Relaxed point defects in Y3TaN4 (Cmmm)

Each is one defect in a periodic cell, named by the atoms that it adds and removes. Nearby atoms may have rearranged, and its site needn't be the most stable one. Unless it was free, the lattice is the bulk crystal's, which may come from another functional.

One interstitial O atom (N32OTa8Y24), relaxed in PBEsol with the lattice free:
65
Lattice="-6.7182 0 -6.634 6.7183 0 -6.6341 0 -9.4314 6.634" pbc="T T T"
N 0.002 -2.487 -9.946
N 1.253 -4.806 -8.298
N -1.566 -4.697 -8.297
Y 1.694 -2.354 -8.298
Y -1.683 -2.331 -8.298
Y -0.002 -9.395 -6.634
N -0.015 -6.917 -6.636
Y 3.361 -4.773 -6.589
Y -3.357 -4.686 -6.647
Ta -0.017 -4.704 -6.649
N 0.002 -2.487 -6.649
N -3.356 -2.163 -6.643
N 3.362 -1.987 -6.493
Y -1.669 -7.056 -4.981
Y 1.674 -7.056 -4.981
N -1.525 -4.7 -4.952
N 1.53 -4.7 -5.009
Y -5.041 -2.326 -4.986
Y -1.672 -2.327 -4.986
Y 1.678 -2.327 -4.976
Y 5.046 -2.326 -4.976
N -3.356 -1.987 -3.469
Y -3.356 -4.773 -3.373
Ta -3.356 -9.403 -3.317
Y 0.007 -9.395 -3.327
N -3.357 -7.205 -3.318
N 3.362 -7.175 -3.334
N 0.02 -6.917 -3.326
Ta 0.023 -4.704 -3.313
Y 3.362 -4.686 -3.315
Ta 6.702 -4.703 -3.315
N 0.003 -2.487 -3.312
N 3.362 -2.163 -3.319
N -4.894 -9.411 -1.664
N -1.819 -9.411 -1.664
N 1.832 -9.412 -1.664
N 4.891 -9.412 -1.664
Y -5.06 -7.065 -1.664
Y -1.653 -7.065 -1.664
Y 1.702 -7.054 -1.664
Y 5.021 -7.054 -1.664
N -1.247 -4.806 -1.664
N 1.571 -4.697 -1.665
O -3.357 -3.627 -1.664
Y -1.689 -2.354 -1.664
Y 1.689 -2.331 -1.664
Ta -3.357 -9.403 -0.011
Y 0.007 -9.395 0
Ta 3.362 -9.415 0.036
N -3.357 -7.205 -0.009
N 3.362 -7.175 0.006
N 0.02 -6.917 -0.001
Ta 0.021 -4.703 -0.013
N 0.003 -2.487 -0.015
N -4.894 -9.398 1.632
N -1.819 -9.398 1.632
N -1.525 -4.7 1.624
N 1.824 -9.398 1.675
N 4.9 -9.398 1.675
Y -1.669 -7.056 1.653
Y 1.674 -7.056 1.654
N 1.53 -4.7 1.682
Ta -3.356 -9.415 3.271
Y -0.002 -9.395 3.307
N -0.015 -6.917 3.308
